Relaxed structures: I41/amd Sn(100) on P42/mnm MgF2(110)

2 cells of Sn(100) on 2 of MgF2(110), with [010] along [001]; the film is strained by +3.7% and +1.8% in the plane and −3.2% along its normal. The learned potential PET-MAD placed the film on the substrate, for up to three pairs of terminations. DFT then relaxed up to 6 Å on each side of the interface, with the rest of the substrate held and the rest of the film rigid, and the same atoms of each slab alone.

The interface (F48Mg24Sn16), relaxed in r2SCAN+rVV10:
88
Lattice="6.0533 0 0 0 6.4861 0 0 0 43.2" pbc="T T F"
F 3.024 0.006 6.846
F 6.051 0.006 6.846
Mg 1.512 0.001 7.997
Mg 4.538 0.001 7.997
F 1.515 2.018 8.044
F 4.542 2.018 8.044
F 1.515 4.469 8.033
F 4.542 4.469 8.033
Mg 0.002 3.244 8.251
Mg 3.028 3.244 8.251
F 3.025 6.482 9.402
F 6.051 6.482 9.402
F 0 3.248 10.159
F 3.027 3.248 10.159
Mg 0 0 11.375
Mg 3.027 0 11.375
F 1.514 1.288 11.408
F 4.54 1.288 11.408
F 1.514 5.201 11.413
F 4.541 5.201 11.413
Mg 1.513 3.245 11.456
Mg 4.54 3.245 11.456
F 0 3.243 12.706
F 3.027 3.243 12.706
F 0 0 13.39
F 3.027 0 13.39
Mg 1.513 0 14.669
Mg 4.54 0 14.669
F 1.513 1.963 14.669
F 4.54 1.963 14.669
Mg 0 3.243 14.669
Mg 3.027 3.243 14.669
F 1.513 4.523 14.669
F 4.54 4.523 14.669
F 0 0 15.949
F 3.027 0 15.949
F 0 3.243 16.633
F 3.027 3.243 16.633
Mg 0 0 17.913
Mg 3.027 0 17.913
F 1.513 1.28 17.913
F 4.54 1.28 17.913
Mg 1.513 3.243 17.913
Mg 4.54 3.243 17.913
F 1.513 5.206 17.913
F 4.54 5.206 17.913
F 0 3.243 19.192
F 3.027 3.243 19.192
F 0 0 19.876
F 3.027 0 19.876
Mg 1.513 0.001 21.155
Mg 4.54 0.001 21.155
F 1.513 1.959 21.162
F 4.54 1.959 21.162
Mg 0 3.244 21.172
Mg 3.027 3.244 21.172
F 1.514 4.528 21.162
F 4.54 4.528 21.162
F 3.027 0.001 22.454
F 0 6.482 22.457
F 0 3.248 23.133
F 3.027 3.251 23.133
Mg 3.027 0.009 24.407
Mg 0 6.485 24.412
F 1.509 1.25 24.494
F 4.545 1.25 24.494
Mg 1.513 3.247 24.479
Mg 4.54 3.247 24.479
F 1.519 5.244 24.498
F 4.534 5.244 24.498
F 3.027 3.217 25.659
F 0 3.274 25.658
Sn 0.001 0.178 28.132
Sn 3.028 3.315 28.24
Sn 3.028 6.355 28.164
Sn 0.001 3.218 28.251
Sn 0 1.563 30.888
Sn 3.027 1.639 30.901
Sn 0 4.887 30.9
Sn 3.027 4.933 30.899
Sn 0.001 0.117 33.698
Sn 3.03 3.162 33.696
Sn 0.001 3.36 33.698
Sn 3.03 6.405 33.696
Sn 3.023 1.617 36.361
Sn 6.05 1.655 36.366
Sn 3.023 4.86 36.361
Sn 6.05 4.898 36.366

The strained slab of I41/amd Sn(100) alone (Sn16), relaxed in r2SCAN+rVV10:
16
Lattice="6.0533 0 0 0 6.4861 0 0 0 21.6" pbc="T T F"
Sn 3.028 0.016 6.748
Sn 0.002 0.051 6.748
Sn 0.002 3.294 6.748
Sn 3.028 3.259 6.748
Sn 0.003 1.647 9.411
Sn 3.029 1.663 9.411
Sn 0.003 4.89 9.411
Sn 3.029 4.906 9.411
Sn 6.048 0.131 12.248
Sn 3.024 3.176 12.246
Sn 6.048 3.374 12.248
Sn 3.024 6.419 12.246
Sn 3.017 1.631 14.912
Sn 6.044 1.67 14.916
Sn 3.017 4.874 14.912
Sn 6.044 4.913 14.916
